Relaxed surfaces of Y2Ti2O7 (Fd-3m)

Miller indices refer to the conventional cell with roughly a = 10.1 Å. A slab's termination, or an adsorbate's site, needn't be the most stable one. Unless it was free, the lattice is the bulk crystal's, which may come from another functional.

A (531) slab (84 O, 24 Ti and 24 Y atoms), relaxed in r2SCAN with the first 50 atoms held:
132
Lattice="12.3633 0 0 -2.0605 12.1903 0 0 0 26.3909" pbc="T T F"
O 7.025 4.512 11.236
O -0.843 8.596 11.198
O 3.278 11.858 11.315
O 6.556 1.963 11.508
O 11.52 0.237 11.625
O 10.303 5.921 11.702
Y 4.121 1.741 11.916
Ti 10.303 1.741 11.916
O 4.495 5.795 11.935
Y 3.091 7.837 11.916
Y 9.272 7.837 11.916
O 1.687 9.879 11.897
O 8.242 9.752 12.129
O 9.085 3.246 12.206
O 1.687 1.52 12.323
O 2.904 3.815 12.516
O 7.025 7.077 12.633
O -0.843 11.162 12.595
Ti 1.03 3.309 12.769
Ti 7.212 3.309 12.769
Ti 0 9.404 12.769
Y 6.182 9.404 12.769
O 0.843 7.646 12.943
O 5.338 11.73 12.905
O 11.52 2.802 13.022
O 0.374 5.098 13.214
O 5.338 3.371 13.331
O 4.121 9.056 13.409
O 9.929 0.823 13.603
Ti 4.121 4.876 13.622
Y 10.303 4.876 13.622
O 10.677 8.929 13.641
Y 3.091 10.971 13.622
Y 9.272 10.971 13.622
O 4.121 0.697 13.835
O 2.904 6.381 13.913
O 7.868 4.654 14.03
O 9.085 6.95 14.222
O 7.399 2.106 14.301
O 0.843 10.212 14.339
Y 2.061 0.348 14.475
Ti 8.242 0.348 14.475
Ti 1.03 6.443 14.475
Ti 7.212 6.443 14.475
O 1.217 2.675 14.611
O 7.025 10.781 14.649
O 5.338 5.937 14.728
O 6.556 8.233 14.921
O -0.843 6.506 15.038
O 0 0 15.115
O 11.455 2.35 7.806
Y 12.162 0.356 7.94
O -0.492 8.002 8.345
O 8.201 11.958 8.261
O 2.112 12.151 8.401
O 1.789 3.639 8.515
O 6.584 9.316 8.546
Y 1.598 8.225 8.586
O 8.251 3.544 8.712
Y 2.841 1.636 8.818
Y 9.309 1.671 8.839
O 7.1 0.947 9.206
Ti 0.006 3.413 9.161
O 3.316 9.552 9.162
O 11.485 5.02 9.303
O 0.725 9.952 9.369
O 5.276 5.31 9.484
Ti -1.207 9.209 9.505
Ti 5.173 9.336 9.526
O -1.686 11.1 9.513
O 0.779 1.437 9.583
Y 6.323 3.249 9.58
O 9.401 8.808 9.75
Y 8.059 10.5 9.898
Ti 2.073 11.133 9.878
O 4.154 2.785 9.976
Y 9.304 4.767 10.142
O 7.928 6.614 10.211
O 2.023 6.784 10.18
O 10.711 2.684 10.285
Y 3.184 4.755 10.328
O 2.892 0.255 10.569
O 5.822 10.582 10.679
Ti 6.276 6.256 10.831
O 5.192 8.022 10.817
Ti 7.159 0.273 10.892
O 9.058 0.714 10.881
O 0.882 3.993 10.937
Ti 0.947 0.202 11.123
Y 0.039 6.094 11.132
Y 11.334 1.943 15.185
Y 5.207 2.076 15.271
O 3.643 3.95 15.278
Ti 10.332 8.046 15.266
O 6.482 0.047 15.506
O 10.378 3.914 15.563
Y 4.111 8.092 15.624
O 9.086 9.492 15.605
O 1.609 7.872 15.68
O 1.138 5.163 15.951
Ti 1.071 9.555 16.01
O 2.851 10.144 16.117
O 9.199 1.366 16.217
Y 8.186 3.57 16.194
O 3.001 1.6 16.309
O -0.782 9.066 16.343
Ti 7.138 9.429 16.347
Ti 2.078 3.598 16.354
O 7.417 5.778 16.352
O 6.171 3.236 16.759
O 5.351 9.858 16.781
O 0.214 11.313 16.807
Y 4.821 5.027 16.917
Y 11.387 5.215 16.926
Y 10.232 10.833 16.903
O 10.02 7.076 16.995
Ti 4.278 11.391 17.12
O 11.616 0.772 17.189
O 4.308 6.961 17.283
O 0.114 3.257 17.525
O 8.005 10.932 17.506
Ti 8.467 6.493 17.627
O 7.58 8.177 17.62
Ti 2.99 0.5 17.738
Ti 9.508 0.447 17.842
O 3.006 3.986 17.763
O 2.674 12.178 17.938
O 9.218 4.843 18.005
O 7.694 0.054 18.055
Ti -0.193 1.758 18.527
O 1.472 0.923 18.83
O 10.438 1.43 19.194
